Relaxed structures: I4/mmm NbPd3(001) on P-43m Cu3NbSe4(110)

6 cells of NbPd3(001) on 2 of Cu3NbSe4(110), with [100] along [1-10]; the film is strained by +2.0% and −3.8% in the plane and +1.2% along its normal. The learned potential PET-MAD placed the film on the substrate, for up to three pairs of terminations. DFT then relaxed up to 6 Å on each side of the interface, with the rest of the substrate held and the rest of the film rigid, and the same atoms of each slab alone.

The interface (36 Cu, 30 Nb, 54 Pd and 48 Se atoms), relaxed in r2SCAN+rVV10:
168
Lattice="0 7.9511 0 -11.2445 0 0 0 0 48" pbc="T T F"
Se -6.949 0.237 6.778
Se -1.327 0.237 6.778
Cu -8.191 2.118 7.272
Cu -2.569 2.118 7.272
Se -9.848 5.998 8.749
Se -4.226 5.998 8.749
Nb -8.432 7.944 8.748
Nb -2.81 7.944 8.748
Cu -11.239 0.035 8.796
Cu -5.616 0.035 8.796
Se -9.861 2.058 8.887
Se -4.239 2.058 8.887
Cu -8.485 5.951 10.745
Cu -2.863 5.951 10.745
Cu -8.393 1.959 10.807
Cu -2.77 1.959 10.807
Se -7.019 3.978 10.763
Se -1.397 3.978 10.763
Se -7.037 7.911 10.762
Se -1.414 7.911 10.762
Se -9.848 1.975 12.759
Se -4.226 1.975 12.759
Nb -8.433 3.976 12.759
Cu -5.622 3.976 12.759
Nb -2.811 3.976 12.759
Cu 0 3.976 12.759
Se -9.848 5.976 12.759
Se -4.226 5.976 12.759
Se -7.019 0 14.735
Se -1.397 0 14.735
Cu -8.433 1.988 14.747
Cu -2.811 1.988 14.747
Cu -8.433 5.963 14.747
Cu -2.811 5.963 14.747
Se -7.019 3.976 14.76
Se -1.397 3.976 14.76
Nb -8.433 0 16.735
Cu -5.622 0 16.735
Nb -2.811 0 16.735
Cu 0 0 16.735
Se -9.848 2 16.735
Se -4.226 2 16.735
Se -9.848 5.951 16.735
Se -4.226 5.951 16.735
Se -7.019 0 18.735
Se -1.397 0 18.735
Cu -8.433 1.988 18.723
Cu -2.811 1.988 18.723
Se -7.019 3.976 18.71
Se -1.397 3.976 18.71
Cu -8.433 5.963 18.723
Cu -2.811 5.963 18.723
Se -9.848 1.975 20.711
Se -4.226 1.975 20.711
Nb -8.433 3.976 20.711
Cu -5.622 3.976 20.711
Nb -2.811 3.976 20.711
Cu 0 3.976 20.711
Se -9.848 5.976 20.711
Se -4.226 5.976 20.711
Se -7.019 0 22.686
Se -1.397 0 22.686
Cu -8.433 1.988 22.698
Cu -2.811 1.988 22.698
Se -7.019 3.976 22.711
Se -1.397 3.976 22.711
Cu -8.433 5.963 22.698
Cu -2.811 5.963 22.698
Nb -8.433 0 24.686
Cu -5.622 0 24.686
Nb -2.811 0 24.686
Cu 0 0 24.686
Se -9.848 2 24.686
Se -4.226 2 24.686
Se -9.848 5.951 24.686
Se -4.226 5.951 24.686
Cu -8.374 1.999 26.643
Cu -2.761 2.087 26.644
Cu -8.244 5.824 26.559
Se -6.984 7.918 26.633
Se -1.408 0.031 26.677
Se -1.424 4.04 26.736
Cu -2.863 5.958 26.68
Se -6.913 3.861 26.866
Se -10.073 2.006 28.424
Se -9.797 5.926 28.416
Se -4.156 2.029 28.643
Se -4.44 6.014 28.566
Cu -0.082 3.991 28.753
Nb -8.502 3.896 28.852
Nb -2.84 4.122 28.857
Cu -5.84 3.974 29.026
Cu -10.507 0.007 29.55
Cu -3.252 0.027 29.509
Se -1.347 6.234 29.706
Se -6.99 0.124 29.777
Pd -1.27 3.925 31.11
Pd -1.276 0.253 31.219
Nb -10.611 2.161 31.231
Nb -3.169 2.101 31.289
Pd -5.033 4.033 31.344
Nb -10.521 5.911 31.287
Pd -8.825 0.054 31.411
Pd -5.019 0.075 31.367
Nb -6.898 2.103 31.419
Pd -8.678 4.043 31.371
Nb -6.907 5.991 31.398
Nb -3.279 5.985 31.38
Pd -1.267 6.02 33.234
Pd -10.667 0.064 33.349
Pd -8.784 2.066 33.347
Pd -5.012 2.056 33.345
Pd -1.269 2.073 33.293
Pd -10.662 4.044 33.344
Pd -3.139 4.041 33.344
Pd -6.901 0.071 33.411
Pd -3.138 0.068 33.355
Pd -6.873 4.042 33.437
Pd -8.755 6.015 33.385
Pd -5.056 6.03 33.387
Nb -1.275 0.067 35.343
Pd -10.669 6.03 35.345
Pd -3.124 6.034 35.346
Nb -8.793 0.073 35.37
Nb -5.011 0.072 35.377
Pd -10.663 2.059 35.351
Pd -6.896 2.051 35.376
Pd -3.128 2.056 35.354
Nb -8.784 4.038 35.393
Nb -4.999 4.04 35.403
Nb -1.273 4.052 35.356
Pd -6.901 6.039 35.404
Pd -10.644 0.07 37.365
Pd -6.896 0.07 37.365
Pd -3.147 0.07 37.365
Pd -8.77 2.057 37.385
Pd -5.022 2.057 37.385
Pd -1.274 2.057 37.385
Pd -10.644 4.045 37.365
Pd -6.896 4.045 37.365
Pd -3.147 4.045 37.365
Pd -8.77 6.033 37.385
Pd -5.022 6.033 37.385
Pd -1.274 6.033 37.385
Pd -8.772 0.07 39.401
Pd -5.024 0.07 39.401
Pd -1.276 0.07 39.401
Nb -10.643 2.059 39.416
Nb -6.895 2.059 39.416
Nb -3.147 2.059 39.416
Pd -8.772 4.046 39.401
Pd -5.024 4.046 39.401
Pd -1.276 4.046 39.401
Nb -10.643 6.035 39.416
Nb -6.895 6.035 39.416
Nb -3.147 6.035 39.416
Pd -10.644 0.071 41.297
Pd -6.896 0.071 41.297
Pd -3.148 0.071 41.297
Pd -8.771 2.058 41.29
Pd -5.022 2.058 41.29
Pd -1.274 2.058 41.29
Pd -10.644 4.046 41.297
Pd -6.896 4.046 41.297
Pd -3.148 4.046 41.297
Pd -8.771 6.034 41.29
Pd -5.022 6.034 41.29
Pd -1.274 6.034 41.29

The strained slab of I4/mmm NbPd3(001) alone (18 Nb and 54 Pd atoms), relaxed in r2SCAN+rVV10:
72
Lattice="0 7.9511 0 -11.2445 0 0 0 0 23.04" pbc="T T F"
Pd -8.755 0.06 6.521
Pd -5.007 0.06 6.521
Pd -1.258 0.06 6.521
Pd -8.755 4.035 6.521
Pd -5.007 4.035 6.521
Pd -1.258 4.035 6.521
Nb -10.628 2.047 6.58
Nb -6.88 2.047 6.58
Nb -3.132 2.047 6.58
Nb -10.628 6.022 6.58
Nb -6.88 6.022 6.58
Nb -3.132 6.022 6.58
Pd -8.754 2.047 8.528
Pd -5.006 2.047 8.528
Pd -1.258 2.047 8.528
Pd -8.754 6.023 8.528
Pd -5.006 6.023 8.528
Pd -1.258 6.023 8.528
Pd -10.628 0.06 8.557
Pd -6.88 0.06 8.557
Pd -3.132 0.06 8.557
Pd -10.628 4.035 8.557
Pd -6.88 4.035 8.557
Pd -3.132 4.035 8.557
Nb -8.754 0.059 10.595
Nb -5.006 0.059 10.595
Nb -1.258 0.059 10.595
Pd -10.628 2.047 10.581
Pd -6.88 2.047 10.581
Pd -3.132 2.047 10.581
Nb -8.754 4.035 10.595
Nb -5.006 4.035 10.595
Nb -1.258 4.035 10.595
Pd -10.628 6.023 10.581
Pd -6.88 6.023 10.581
Pd -3.132 6.023 10.581
Pd -10.628 0.059 12.576
Pd -6.88 0.059 12.576
Pd -3.131 0.059 12.576
Pd -8.754 2.047 12.596
Pd -5.006 2.047 12.596
Pd -1.258 2.047 12.596
Pd -10.628 4.035 12.576
Pd -6.88 4.035 12.576
Pd -3.131 4.035 12.576
Pd -8.754 6.022 12.596
Pd -5.006 6.022 12.596
Pd -1.258 6.022 12.596
Pd -8.756 0.06 14.612
Pd -5.008 0.06 14.612
Pd -1.26 0.06 14.612
Nb -10.627 2.049 14.627
Nb -6.879 2.049 14.627
Nb -3.131 2.049 14.627
Pd -8.756 4.035 14.612
Pd -5.008 4.035 14.612
Pd -1.26 4.035 14.612
Nb -10.627 6.025 14.627
Nb -6.879 6.025 14.627
Nb -3.131 6.025 14.627
Pd -10.628 0.06 16.509
Pd -6.88 0.06 16.509
Pd -3.132 0.06 16.509
Pd -8.754 2.048 16.501
Pd -5.006 2.048 16.501
Pd -1.258 2.048 16.501
Pd -10.628 4.036 16.509
Pd -6.88 4.036 16.509
Pd -3.132 4.036 16.509
Pd -8.754 6.023 16.501
Pd -5.006 6.023 16.501
Pd -1.258 6.023 16.501

The interface (36 Cu, 30 Nb, 54 Pd and 48 Se atoms), relaxed in r2SCAN+rVV10:
168
Lattice="0 7.9511 0 -11.2445 0 0 0 0 48" pbc="T T F"
Se -6.949 0.237 6.627
Se -1.327 0.237 6.627
Cu -8.191 2.118 7.121
Cu -2.569 2.118 7.121
Cu -11.239 0.035 8.645
Cu -5.616 0.035 8.645
Se -9.848 5.998 8.598
Se -4.226 5.998 8.598
Nb -8.432 7.944 8.597
Nb -2.81 7.944 8.597
Se -9.861 2.058 8.736
Se -4.239 2.058 8.736
Se -7.019 3.978 10.612
Se -1.397 3.978 10.612
Cu -8.485 5.951 10.594
Cu -2.863 5.951 10.594
Se -7.037 7.911 10.611
Se -1.414 7.911 10.611
Cu -8.393 1.959 10.656
Cu -2.77 1.959 10.656
Se -9.848 1.975 12.609
Se -4.226 1.975 12.609
Nb -8.433 3.976 12.609
Cu -5.622 3.976 12.609
Nb -2.811 3.976 12.609
Cu 0 3.976 12.609
Se -9.848 5.976 12.609
Se -4.226 5.976 12.609
Se -7.019 0 14.584
Se -1.397 0 14.584
Cu -8.433 1.988 14.596
Cu -2.811 1.988 14.596
Se -7.019 3.976 14.609
Se -1.397 3.976 14.609
Cu -8.433 5.963 14.596
Cu -2.811 5.963 14.596
Nb -8.433 0 16.584
Cu -5.622 0 16.584
Nb -2.811 0 16.584
Cu 0 0 16.584
Se -9.848 2 16.584
Se -4.226 2 16.584
Se -9.848 5.951 16.584
Se -4.226 5.951 16.584
Se -7.019 0 18.584
Se -1.397 0 18.584
Cu -8.433 1.988 18.572
Cu -2.811 1.988 18.572
Se -7.019 3.976 18.559
Se -1.397 3.976 18.559
Cu -8.433 5.963 18.572
Cu -2.811 5.963 18.572
Se -9.848 1.975 20.56
Se -4.226 1.975 20.56
Nb -8.433 3.976 20.56
Cu -5.622 3.976 20.56
Nb -2.811 3.976 20.56
Cu 0 3.976 20.56
Se -9.848 5.976 20.56
Se -4.226 5.976 20.56
Se -7.019 0 22.535
Se -1.397 0 22.535
Cu -8.433 1.988 22.547
Cu -2.811 1.988 22.547
Cu -8.433 5.963 22.547
Cu -2.811 5.963 22.547
Se -7.019 3.976 22.56
Se -1.397 3.976 22.56
Nb -8.433 0 24.535
Cu -5.622 0 24.535
Nb -2.811 0 24.535
Cu 0 0 24.535
Se -9.848 2 24.535
Se -4.226 2 24.535
Se -9.848 5.951 24.535
Se -4.226 5.951 24.535
Cu -8.284 5.83 26.343
Se -1.502 3.841 26.352
Se -1.389 0.003 26.516
Cu -2.695 5.874 26.484
Se -6.969 7.905 26.492
Cu -8.294 1.98 26.568
Cu -2.933 1.954 26.561
Se -6.914 3.914 26.597
Se -10.151 5.842 27.932
Nb -2.438 3.783 28.604
Se -4.171 1.965 28.684
Nb -8.314 4.174 28.681
Cu -5.451 3.883 28.808
Se -3.531 6.043 28.767
Se -8.432 1.696 29.125
Se -0.664 2.103 29.312
Se -6.619 5.923 29.276
Cu -11.041 4.481 29.547
Cu -1.383 6.563 29.592
Cu -8.97 6.85 29.662
Pd -3.451 2.748 31.241
Pd -7.124 2.807 31.185
Pd -1.467 0.748 31.304
Pd -3.402 6.737 31.307
Pd -9.018 0.772 31.414
Pd -5.29 0.767 31.383
Pd -10.831 2.764 31.426
Pd -1.574 4.713 31.383
Pd -8.988 4.807 31.379
Pd -5.294 4.771 31.359
Pd -10.876 6.701 31.374
Pd -7.164 6.754 31.495
Pd -5.291 2.772 33.233
Nb -10.914 0.772 33.333
Nb -7.126 0.803 33.331
Nb -3.406 0.772 33.262
Pd -1.576 2.746 33.257
Pd -8.982 2.789 33.3
Nb -7.124 4.748 33.32
Nb -3.429 4.746 33.299
Nb -10.905 4.762 33.328
Pd -5.23 6.742 33.318
Pd -1.545 6.746 33.261
Pd -9.049 6.763 33.346
Pd -9.026 0.794 35.343
Pd -5.262 0.792 35.327
Pd -1.535 0.789 35.325
Pd -10.905 2.773 35.337
Pd -3.408 2.775 35.344
Pd -9.025 4.762 35.335
Pd -5.271 4.757 35.338
Pd -1.532 4.754 35.317
Pd -7.138 2.778 35.361
Pd -10.914 6.749 35.362
Pd -7.141 6.755 35.358
Pd -3.39 6.75 35.364
Nb -9.024 2.774 37.328
Nb -5.275 2.774 37.328
Nb -1.527 2.774 37.328
Nb -9.024 6.749 37.328
Nb -5.275 6.749 37.328
Nb -1.527 6.749 37.328
Pd -10.895 0.785 37.371
Pd -7.147 0.785 37.371
Pd -3.399 0.785 37.371
Pd -10.895 4.761 37.371
Pd -7.147 4.761 37.371
Pd -3.399 4.761 37.371
Pd -9.021 0.785 39.408
Pd -5.272 0.785 39.408
Pd -1.524 0.785 39.408
Pd -10.894 2.773 39.377
Pd -7.146 2.773 39.377
Pd -3.398 2.773 39.377
Pd -9.021 4.761 39.408
Pd -5.272 4.761 39.408
Pd -1.524 4.761 39.408
Pd -10.894 6.748 39.377
Pd -7.146 6.748 39.377
Pd -3.398 6.748 39.377
Nb -10.896 0.788 41.343
Nb -7.148 0.788 41.343
Nb -3.4 0.788 41.343
Nb -10.896 4.764 41.343
Nb -7.148 4.764 41.343
Nb -3.4 4.764 41.343
Pd -9.023 2.777 41.396
Pd -5.275 2.777 41.396
Pd -1.527 2.777 41.396
Pd -9.023 6.752 41.396
Pd -5.275 6.752 41.396
Pd -1.527 6.752 41.396

The strained slab of I4/mmm NbPd3(001) alone (18 Nb and 54 Pd atoms), relaxed in r2SCAN+rVV10:
72
Lattice="0 7.9511 0 -11.2445 0 0 0 0 23.04" pbc="T T F"
Pd -9.011 0.756 6.55
Pd -5.263 0.756 6.55
Pd -1.515 0.756 6.55
Pd -10.885 2.744 6.511
Pd -7.137 2.744 6.511
Pd -3.389 2.744 6.511
Pd -9.011 4.731 6.55
Pd -5.263 4.731 6.55
Pd -1.515 4.731 6.55
Pd -10.885 6.719 6.511
Pd -7.137 6.719 6.511
Pd -3.389 6.719 6.511
Nb -10.885 0.756 8.419
Nb -7.137 0.756 8.419
Nb -3.389 0.756 8.419
Pd -9.011 2.744 8.409
Pd -5.263 2.744 8.409
Pd -1.515 2.744 8.409
Nb -10.885 4.731 8.419
Nb -7.137 4.731 8.419
Nb -3.389 4.731 8.419
Pd -9.011 6.719 8.409
Pd -5.263 6.719 8.409
Pd -1.515 6.719 8.409
Pd -9.011 0.756 10.449
Pd -5.263 0.756 10.449
Pd -1.515 0.756 10.449
Pd -9.011 4.731 10.449
Pd -5.263 4.731 10.449
Pd -1.515 4.731 10.449
Pd -10.885 2.743 10.482
Pd -7.137 2.743 10.482
Pd -3.389 2.743 10.482
Pd -10.885 6.719 10.482
Pd -7.137 6.719 10.482
Pd -3.389 6.719 10.482
Nb -9.012 2.743 12.441
Nb -5.264 2.743 12.441
Nb -1.516 2.743 12.441
Nb -9.012 6.719 12.441
Nb -5.264 6.719 12.441
Nb -1.516 6.719 12.441
Pd -10.884 0.755 12.484
Pd -7.136 0.755 12.484
Pd -3.388 0.755 12.484
Pd -10.884 4.731 12.484
Pd -7.136 4.731 12.484
Pd -3.388 4.731 12.484
Pd -9.01 0.755 14.52
Pd -5.261 0.755 14.52
Pd -1.513 0.755 14.52
Pd -10.883 2.743 14.489
Pd -7.135 2.743 14.489
Pd -3.387 2.743 14.489
Pd -9.01 4.73 14.52
Pd -5.261 4.73 14.52
Pd -1.513 4.73 14.52
Pd -10.883 6.718 14.489
Pd -7.135 6.718 14.489
Pd -3.387 6.718 14.489
Nb -10.885 0.758 16.456
Nb -7.137 0.758 16.456
Nb -3.389 0.758 16.456
Pd -9.012 2.746 16.508
Pd -5.264 2.746 16.508
Pd -1.516 2.746 16.508
Nb -10.885 4.734 16.456
Nb -7.137 4.734 16.456
Nb -3.389 4.734 16.456
Pd -9.012 6.722 16.508
Pd -5.264 6.722 16.508
Pd -1.516 6.722 16.508
